Relaxed structures from a DFT study of Cl on O's site in amorphous In-Ga-Zn oxide (In:Ga:Zn = 4:2:3)

They can include metastable forms and reference structures, such as a clean host or a free molecule. Learned potentials proposed many of the starting structures, and made any amorphous part.

A periodic cell (ClGa16In32O95Zn24, charge +1), relaxed in r2SCAN:
168
Lattice="12.9624 0 0 0 12.9624 0 0 0 12.9624" pbc="T T T"
Ga 0.832 9.056 0.02
In 1.107 5.614 0.266
O 2.362 10.051 0.296
Zn 4.623 4.208 0.527
Zn 2.655 1.656 0.643
Zn 1.554 11.832 0.635
O 12.646 11.98 0.746
O 9.563 12.281 0.652
Zn 4.99 11.759 0.813
O 9.732 5.154 0.88
Ga 9.619 1.104 0.998
In 6.304 1.684 1.038
O 12.873 4.082 1.149
O 7.611 7.533 1.242
O 12.427 9.008 1.206
O 3.119 12.723 1.184
In 9.757 7.335 1.268
O 4.059 7.364 1.338
In 7.458 9.597 1.373
In 11.021 10.753 1.358
O 11.265 1.692 1.468
O 6.275 3.648 1.528
Zn 5.908 6.671 1.49
O 1.068 1.796 1.735
Zn 3.48 9.21 1.741
O 5.257 10.068 1.862
Zn 11.189 4.741 1.964
O 9.571 9.385 2.082
O 5.574 0.083 2.239
O 8.224 1.244 2.23
O 1.145 6.34 2.16
O 3.803 4.393 2.442
In 12.647 0.28 2.526
O 11.188 6.742 2.675
Ga 0.364 3.185 2.939
In 3.067 6.385 2.932
In 0.054 7.941 2.966
Zn 7.35 12.609 3.014
O 2.188 8.73 3.12
O 11.157 11.93 3.142
O 7.55 10.716 3.245
In 3.38 12.719 3.195
Ga 6.194 4.161 3.276
O 6.065 5.996 3.314
O 11.743 3.997 3.667
Ga 3.396 3.205 3.812
O 1.29 12.134 3.809
Zn 8.63 1.926 4.03
O 7.796 3.699 4.038
Zn 9.123 9.713 4.036
O 12.905 1.691 4.112
O 1.693 3.866 4.078
In 5.673 10.226 4.056
O 3.21 1.425 4.343
Zn 1.762 10.215 4.327
Zn 11.249 5.786 4.384
O 12.564 9.46 4.371
O 3.809 11.088 4.38
O 5.11 3.286 4.562
Ga 6.688 7.111 4.614
O 8.323 7.99 4.652
O 5.29 8.293 4.702
O 7.377 0.517 4.823
O 2.947 6.315 4.984
O 12.911 6.658 4.99
In 11.76 11.337 5.027
Zn 11.536 2.525 5.196
In 1.29 0.645 5.486
In 5.753 1.609 5.604
O 9.674 2.284 5.619
In 1.263 5.187 5.626
O 9.74 10.848 5.564
O 9.982 5.474 5.751
In 8.221 4.212 5.945
O 6.257 11.022 5.941
Zn 8.016 11.923 5.935
In 3.602 8.032 5.965
O 12.308 0.051 6.143
O 1.87 9.241 6.114
O 7.041 6.125 6.208
In 12.938 8.346 6.225
Zn 4.128 11.485 6.322
O 12.586 3.74 6.521
In 9.047 7.178 6.482
O 2.345 12.185 6.844
O 4.838 0.346 6.916
O 1.966 1.94 6.995
O 6.963 2.683 7.012
O 10.901 7.952 7.047
O 12.495 10.336 6.969
Zn 11.001 4.506 7.267
O 4.151 9.645 7.285
Cl 8.22 9.485 7.422
O 1.889 4.793 7.564
O 4.394 6.789 7.557
In 8.99 1.846 7.678
In 10.617 9.982 7.696
Zn 6.003 10.06 7.674
Ga 0.934 3.202 7.811
O 9.183 3.984 7.783
Zn 3.207 0.801 7.939
In 1.365 10.746 7.936
O 7.999 12.853 7.85
Ga 6.335 6.513 7.988
Zn 11.871 12.96 8.017
O 0.289 7.682 8.291
O 10.833 1.569 8.463
O 8.294 6.682 8.511
Zn 6.021 12.905 8.453
O 5.837 4.839 8.75
In 3.622 5.169 8.683
Ga 6.46 3.106 8.819
Ga 11.515 7.284 8.847
O 6.19 8.217 8.812
O 10.527 11.68 8.765
O 11.036 5.497 8.951
In 4.107 8.49 9.107
O 5.73 11.18 9.235
O 0.273 12.19 9.231
Ga 8.832 12.006 9.287
O 5.587 1.607 9.364
O 0.382 2.64 9.435
Zn 8.997 5.026 9.405
O 2.238 9.628 9.517
O 10.426 8.72 9.552
O 8.078 2.639 9.694
O 3.175 0.334 9.804
O 3.35 3.512 9.842
In 8.309 8.366 9.89
Zn 11.443 2.243 10.083
O 3.128 6.805 10.052
In 1.161 7.743 10.225
In 1.239 0.89 10.323
O 8.271 10.554 10.312
Zn 11.991 5.14 10.643
O 12.137 7.144 10.732
O 8.984 0.033 10.848
In 4.666 1.005 11.145
In 6.172 10.277 11.114
Ga 8.072 1.599 11.188
Ga 2.25 3.862 11.2
O 0.816 5.02 11.227
O 8.503 5.17 11.244
O 4.339 9.063 11.212
In 3.002 10.788 11.192
In 12.36 11.717 11.295
O 12.184 0.897 11.359
Ga 11.16 8.754 11.377
O 12.95 9.554 11.365
O 11.155 3.603 11.53
O 7.052 8.309 11.472
O 1.492 12.129 11.646
O 4.71 11.841 11.864
O 1.622 2.279 11.993
O 10.655 10.602 11.959
Ga 8.946 11.476 12.029
O 6.601 1.011 12.071
Zn 7.39 6.531 12.111
In 3.89 7.014 12.124
O 1.685 7.528 12.345
O 9.847 7.9 12.266
Ga 9.522 4.134 12.36
O 3.032 4.938 12.587
O 5.615 5.877 12.644
O 8.951 2.356 12.663
O 7.3 10.95 12.813
O 4.366 2.189 12.939
In 12.58 2.343 12.895

A periodic cell (ClGa16In32O95Zn24, charge +1), relaxed in HSE06:
168
Lattice="12.9624 0 0 0 12.9624 0 0 0 12.9624" pbc="T T T"
Ga 0.835 9.042 0.025
In 1.112 5.609 0.272
O 2.369 10.034 0.287
Zn 4.614 4.2 0.534
Zn 2.643 1.635 0.633
Zn 1.558 11.81 0.632
O 9.571 12.273 0.639
O 12.651 11.974 0.747
Zn 4.971 11.758 0.82
O 9.73 5.157 0.88
Ga 9.616 1.096 0.989
In 6.296 1.683 1.035
O 12.881 4.08 1.154
O 12.45 9.032 1.226
O 3.109 12.713 1.203
In 9.74 7.34 1.279
O 4.051 7.35 1.342
O 7.606 7.571 1.255
In 7.464 9.621 1.388
In 11.025 10.755 1.357
O 11.265 1.675 1.451
O 6.252 3.628 1.549
Zn 5.916 6.683 1.492
O 1.051 1.792 1.736
Zn 3.486 9.198 1.745
O 5.258 10.07 1.871
Zn 11.208 4.771 1.951
O 1.141 6.363 2.146
O 9.572 9.399 2.081
O 5.572 0.093 2.221
O 8.229 1.24 2.223
In 12.641 0.281 2.522
O 3.801 4.399 2.465
O 11.184 6.757 2.675
Ga 0.352 3.174 2.942
In 3.05 6.379 2.925
In 0.053 7.953 2.969
Zn 7.329 12.621 3.018
O 2.174 8.738 3.109
O 11.187 11.912 3.138
In 3.363 12.715 3.205
Ga 6.167 4.157 3.291
O 6.085 5.992 3.315
O 7.534 10.719 3.251
O 11.737 4.002 3.658
Ga 3.376 3.2 3.818
O 1.291 12.129 3.811
Zn 8.619 1.932 4.03
Zn 9.113 9.708 4.037
O 12.883 1.683 4.112
O 7.758 3.686 4.071
O 1.678 3.875 4.073
In 5.671 10.22 4.067
O 3.15 1.426 4.308
Zn 1.76 10.207 4.336
Zn 11.26 5.792 4.386
O 12.564 9.448 4.392
O 3.827 11.101 4.378
O 5.088 3.255 4.565
Ga 6.689 7.105 4.62
O 8.321 7.984 4.666
O 5.297 8.293 4.713
O 7.372 0.522 4.825
O 2.942 6.331 4.969
O 12.919 6.657 5.007
In 11.753 11.318 5.026
Zn 11.527 2.564 5.185
In 1.274 0.63 5.478
In 5.786 1.626 5.628
O 9.668 2.294 5.625
In 1.275 5.193 5.619
O 9.744 10.844 5.555
O 9.978 5.482 5.748
O 6.259 11.014 5.943
Zn 8.014 11.928 5.944
In 8.234 4.215 5.95
In 3.608 8.028 5.968
O 1.883 9.222 6.108
O 12.328 12.96 6.145
O 7.044 6.118 6.207
In 12.956 8.342 6.235
Zn 4.124 11.482 6.325
O 12.581 3.752 6.527
In 9.052 7.179 6.482
O 4.839 0.361 6.903
O 2.343 12.174 6.856
O 1.942 1.922 6.977
O 6.97 2.696 7.023
O 12.508 10.309 6.994
O 10.903 7.948 7.052
Zn 11.001 4.528 7.274
O 4.15 9.634 7.293
Cl 8.236 9.488 7.406
O 1.909 4.771 7.536
O 4.384 6.785 7.556
In 8.995 1.862 7.689
In 10.63 9.966 7.7
Zn 6.003 10.057 7.675
Ga 0.936 3.195 7.795
O 9.184 3.989 7.785
O 7.999 12.874 7.849
Zn 3.201 0.805 7.925
Ga 6.329 6.506 7.974
In 1.352 10.766 7.958
Zn 11.86 12.956 8.017
O 0.298 7.677 8.292
Zn 6.019 12.913 8.448
O 10.821 1.56 8.479
O 8.293 6.693 8.495
O 5.831 4.841 8.746
In 3.611 5.185 8.682
O 10.502 11.674 8.717
Ga 6.459 3.11 8.827
Ga 11.527 7.288 8.848
O 6.187 8.214 8.78
O 11.039 5.51 8.96
In 4.113 8.491 9.105
O 5.75 11.181 9.239
Ga 8.828 12.009 9.274
O 0.262 12.19 9.252
O 5.593 1.612 9.377
O 0.396 2.624 9.42
Zn 9.004 5.049 9.4
O 2.244 9.643 9.522
O 10.428 8.714 9.553
O 8.071 2.634 9.694
O 3.171 0.386 9.805
O 3.343 3.555 9.848
In 8.306 8.386 9.837
O 3.121 6.825 10.049
Zn 11.467 2.235 10.088
In 1.166 7.775 10.22
In 1.24 0.887 10.332
O 8.278 10.554 10.293
Zn 11.99 5.155 10.658
O 12.159 7.159 10.72
O 8.966 0.025 10.84
In 4.672 0.998 11.145
In 6.186 10.268 11.105
Ga 8.071 1.597 11.187
Ga 2.244 3.86 11.208
O 8.507 5.16 11.243
O 4.355 9.055 11.202
In 3.014 10.764 11.212
O 0.802 4.998 11.261
In 12.384 11.722 11.324
O 12.205 0.896 11.373
O 7.08 8.298 11.421
Ga 11.167 8.76 11.374
O 12.957 9.555 11.379
O 11.155 3.607 11.534
O 1.515 12.117 11.641
O 10.671 10.614 11.938
O 4.711 11.831 11.86
O 1.613 2.28 11.996
Ga 8.959 11.469 12.015
O 6.599 1.028 12.075
Zn 7.362 6.518 12.063
In 3.876 7.005 12.127
O 1.684 7.521 12.337
O 9.905 7.896 12.302
Ga 9.524 4.133 12.365
O 3.027 4.94 12.593
O 5.603 5.89 12.645
O 8.958 2.351 12.654
O 7.322 10.917 12.791
O 4.358 2.176 12.93
In 12.58 2.349 12.901

A periodic cell (ClGa16In32O95Zn24, charge -1), relaxed in r2SCAN:
168
Lattice="12.9624 0 0 0 12.9624 0 0 0 12.9624" pbc="T T T"
Ga 0.811 9.049 0.041
In 1.134 5.611 0.308
O 2.352 10.038 0.306
Zn 4.601 4.237 0.541
Zn 1.571 11.825 0.648
O 9.551 12.289 0.649
Zn 2.675 1.654 0.652
O 12.648 11.929 0.741
Zn 5.109 11.749 0.794
O 9.727 5.108 0.907
Ga 9.62 1.106 1.015
In 6.33 1.757 1.004
O 12.914 4.059 1.133
O 7.639 7.443 1.097
O 12.416 8.995 1.235
O 3.135 12.724 1.168
In 9.778 7.307 1.27
O 4.063 7.375 1.333
O 11.292 1.645 1.448
In 10.996 10.735 1.354
Zn 5.927 6.656 1.461
In 7.428 9.518 1.503
O 6.263 3.693 1.575
O 1.074 1.765 1.73
Zn 3.499 9.221 1.774
Zn 11.221 4.696 1.915
O 5.27 10.082 1.867
O 9.554 9.373 2.036
O 5.579 0.163 2.177
O 1.184 6.333 2.208
O 8.251 1.385 2.255
O 3.637 4.348 2.361
In 12.675 0.234 2.516
O 11.208 6.688 2.69
Ga 0.365 3.116 2.956
In 3.13 6.41 2.979
In 0.057 7.926 2.989
Zn 7.334 12.779 3.032
O 2.156 8.749 3.109
O 7.602 10.956 3.187
O 11.185 11.897 3.158
In 3.492 12.687 3.168
Ga 6.235 4.178 3.328
O 5.838 5.968 3.291
O 11.723 3.855 3.576
Ga 3.377 3.191 3.77
O 7.385 8.518 3.848
O 1.356 12.116 3.794
Zn 9.046 9.832 3.996
O 12.959 1.608 4.114
Zn 8.649 2.044 4.101
O 1.669 3.78 4.135
In 5.806 10.115 4.088
O 7.812 3.814 4.173
O 3.27 1.401 4.325
Zn 1.785 10.226 4.316
Zn 11.397 5.54 4.358
O 12.578 9.464 4.392
O 3.918 11.085 4.365
O 5.074 3.332 4.546
Ga 6.365 7.178 4.577
O 4.887 8.27 4.611
O 7.325 0.628 4.851
O 2.888 6.288 5.025
O 12.899 6.629 5.02
In 11.734 11.347 5.071
In 9.741 7.609 5.231
Zn 11.638 2.104 5.444
In 1.382 0.614 5.463
In 5.703 1.678 5.634
O 9.759 2.066 5.634
In 1.252 5.142 5.642
O 9.693 10.973 5.63
O 9.981 5.543 5.663
Zn 7.982 12.006 5.937
O 6.289 11.013 5.967
In 8.1 4.558 6.061
O 6.844 6.266 6.131
In 3.474 8.035 6.057
O 12.311 0.137 6.164
In 12.931 8.366 6.247
O 1.821 9.313 6.153
Zn 4.159 11.463 6.308
O 12.547 3.663 6.524
O 2.347 12.175 6.847
O 4.823 0.354 6.917
O 1.979 1.938 6.995
O 6.927 2.766 7.006
O 10.967 7.929 7.015
O 12.411 10.39 6.981
Cl 8.191 9.061 7.145
Zn 10.972 4.582 7.178
O 4.149 9.683 7.304
In 8.944 1.879 7.599
O 1.826 4.785 7.6
O 4.315 6.833 7.614
In 10.466 9.927 7.62
O 9.195 3.986 7.718
Zn 6.069 10.037 7.676
Ga 0.908 3.172 7.817
In 1.319 10.756 7.939
O 7.956 12.881 7.865
Zn 3.203 0.788 7.955
Ga 6.313 6.551 7.981
Zn 11.801 12.905 8.041
O 0.31 7.681 8.294
O 10.723 1.482 8.52
Zn 5.995 12.894 8.458
O 5.717 4.818 8.668
In 3.571 5.181 8.7
O 8.053 6.493 8.72
O 10.468 11.606 8.732
Ga 6.404 3.121 8.812
Ga 11.492 7.263 8.788
O 6.138 8.291 8.791
O 11.037 5.466 8.926
In 4.075 8.529 9.118
O 5.73 11.173 9.237
O 0.236 12.178 9.244
Ga 8.798 12.002 9.277
O 5.559 1.607 9.366
O 0.336 2.587 9.424
Zn 8.963 4.955 9.417
O 10.37 8.675 9.512
O 2.21 9.657 9.536
O 8.042 2.677 9.679
O 3.159 0.315 9.817
O 3.282 3.495 9.827
In 8.238 8.298 9.77
Zn 11.402 2.215 10.081
O 3.098 6.822 10.077
In 1.137 7.759 10.236
In 1.218 0.869 10.329
O 8.25 10.518 10.261
Zn 11.975 5.135 10.622
O 12.123 7.138 10.683
O 8.938 0.003 10.854
In 6.192 10.229 11.106
In 4.657 0.998 11.152
Ga 8.073 1.603 11.156
Ga 2.224 3.856 11.211
O 4.322 9.069 11.23
In 3.01 10.796 11.216
O 0.773 4.985 11.272
O 8.492 5.109 11.283
Ga 11.118 8.727 11.329
In 12.344 11.694 11.323
O 12.169 0.873 11.366
O 7.04 8.279 11.409
O 12.918 9.54 11.383
O 11.154 3.58 11.528
O 1.48 12.117 11.655
O 4.729 11.846 11.86
O 1.626 2.252 11.994
O 10.617 10.58 11.951
Ga 8.907 11.442 12.046
O 6.602 1.033 12.057
Zn 7.434 6.538 12.112
In 3.891 7.021 12.124
O 9.902 7.814 12.272
Ga 9.528 4.108 12.376
O 1.657 7.521 12.361
O 3.026 4.947 12.557
O 5.603 5.864 12.62
O 8.952 2.328 12.651
O 7.296 10.86 12.844
O 4.372 2.222 12.924
In 12.587 2.337 12.883

A periodic cell (ClGa16In32O95Zn24, charge -1), relaxed in HSE06:
168
Lattice="12.9624 0 0 0 12.9624 0 0 0 12.9624" pbc="T T T"
Ga 0.813 9.036 0.044
In 1.132 5.607 0.299
O 2.356 10.021 0.301
Zn 2.659 1.632 0.64
Zn 4.591 4.233 0.552
Zn 1.572 11.802 0.644
O 9.56 12.285 0.635
O 12.651 11.929 0.744
Zn 5.08 11.747 0.8
O 9.726 5.115 0.905
Ga 9.613 1.102 1.006
In 6.312 1.752 1.004
O 12.918 4.059 1.12
O 7.631 7.476 1.085
O 3.122 12.714 1.187
In 9.759 7.313 1.281
O 4.05 7.358 1.343
O 12.436 9.022 1.252
O 11.29 1.63 1.431
In 10.998 10.741 1.351
Zn 5.929 6.666 1.473
In 7.432 9.541 1.507
O 6.239 3.669 1.598
O 1.055 1.765 1.728
Zn 3.503 9.208 1.782
Zn 11.241 4.727 1.896
O 5.272 10.078 1.863
O 9.554 9.386 2.026
O 5.568 0.169 2.165
O 8.252 1.378 2.248
O 1.16 6.356 2.181
O 3.644 4.365 2.389
In 12.666 0.237 2.512
O 11.199 6.702 2.69
Ga 0.35 3.106 2.96
In 3.086 6.406 2.967
In 0.042 7.936 2.989
Zn 7.312 12.786 3.032
O 2.145 8.746 3.106
O 7.59 10.961 3.185
O 11.214 11.879 3.157
In 3.475 12.685 3.177
Ga 6.217 4.168 3.345
O 5.884 5.963 3.296
O 11.716 3.86 3.552
Ga 3.359 3.189 3.776
O 7.368 8.527 3.835
O 1.355 12.107 3.799
Zn 9.035 9.82 3.991
O 12.945 1.599 4.112
Zn 8.646 2.04 4.105
O 1.653 3.798 4.124
In 5.812 10.112 4.09
O 7.782 3.792 4.208
O 3.204 1.403 4.284
Zn 1.763 10.212 4.32
Zn 11.405 5.534 4.353
O 12.583 9.454 4.409
O 3.941 11.097 4.355
O 5.058 3.294 4.547
Ga 6.374 7.183 4.578
O 4.904 8.277 4.644
O 7.322 0.625 4.852
O 2.877 6.307 5.008
O 12.901 6.621 5.039
In 11.727 11.334 5.073
In 9.756 7.609 5.252
In 1.37 0.598 5.454
Zn 11.638 2.085 5.466
O 9.757 2.045 5.645
In 1.264 5.148 5.638
O 9.702 10.964 5.625
In 5.744 1.692 5.66
O 9.987 5.545 5.66
Zn 7.985 12.003 5.945
O 6.293 11.003 5.968
In 8.113 4.571 6.063
O 6.848 6.263 6.129
In 3.479 8.035 6.059
O 12.313 0.112 6.159
O 1.826 9.296 6.156
In 12.941 8.36 6.256
Zn 4.157 11.461 6.301
O 12.541 3.659 6.532
O 2.343 12.165 6.849
O 4.827 0.368 6.905
O 1.96 1.919 6.974
O 6.937 2.774 7.023
O 10.983 7.934 7.027
O 12.425 10.38 6.988
Zn 10.974 4.593 7.185
Cl 8.207 9.086 7.167
O 4.136 9.681 7.317
In 8.952 1.891 7.608
O 1.847 4.761 7.572
O 4.298 6.831 7.614
In 10.484 9.921 7.62
O 9.193 3.991 7.714
Zn 6.056 10.04 7.679
Ga 0.912 3.161 7.802
Zn 3.198 0.788 7.938
In 1.321 10.76 7.947
O 7.961 12.898 7.865
Ga 6.307 6.545 7.974
Zn 11.799 12.9 8.045
O 0.322 7.68 8.298
O 10.715 1.476 8.532
Zn 5.998 12.902 8.453
O 5.707 4.818 8.661
In 3.562 5.194 8.701
O 8.043 6.5 8.712
O 10.452 11.604 8.7
Ga 6.404 3.126 8.821
Ga 11.507 7.268 8.797
O 6.128 8.284 8.764
O 11.04 5.479 8.932
In 4.079 8.527 9.118
O 5.748 11.178 9.245
Ga 8.799 12.007 9.269
O 0.236 12.172 9.255
O 5.571 1.609 9.38
O 0.352 2.567 9.408
Zn 8.966 4.975 9.415
O 10.375 8.67 9.517
O 2.216 9.664 9.541
O 8.037 2.685 9.686
In 8.24 8.311 9.728
O 3.156 0.368 9.815
O 3.278 3.534 9.832
Zn 11.428 2.206 10.084
O 3.096 6.836 10.079
In 1.145 7.779 10.233
O 8.26 10.522 10.248
In 1.221 0.862 10.336
Zn 11.974 5.147 10.634
O 12.144 7.151 10.676
O 8.919 0.003 10.847
In 6.208 10.224 11.097
In 4.663 0.992 11.151
Ga 8.069 1.608 11.157
Ga 2.22 3.853 11.217
O 4.337 9.061 11.223
In 3.02 10.768 11.235
O 0.771 4.976 11.283
O 8.498 5.117 11.286
Ga 11.127 8.735 11.329
In 12.367 11.694 11.341
O 12.192 0.868 11.375
O 7.066 8.281 11.365
O 12.926 9.54 11.394
O 11.153 3.584 11.529
O 1.5 12.102 11.649
O 10.634 10.593 11.932
O 4.724 11.84 11.856
O 1.615 2.254 11.993
Ga 8.919 11.44 12.032
O 6.597 1.055 12.063
Zn 7.415 6.545 12.098
In 3.879 7.013 12.13
O 9.961 7.812 12.306
Ga 9.527 4.113 12.377
O 1.657 7.516 12.354
O 8.959 2.329 12.643
O 3.018 4.947 12.565
O 5.59 5.878 12.629
O 7.316 10.839 12.823
O 4.359 2.209 12.916
In 12.584 2.339 12.886
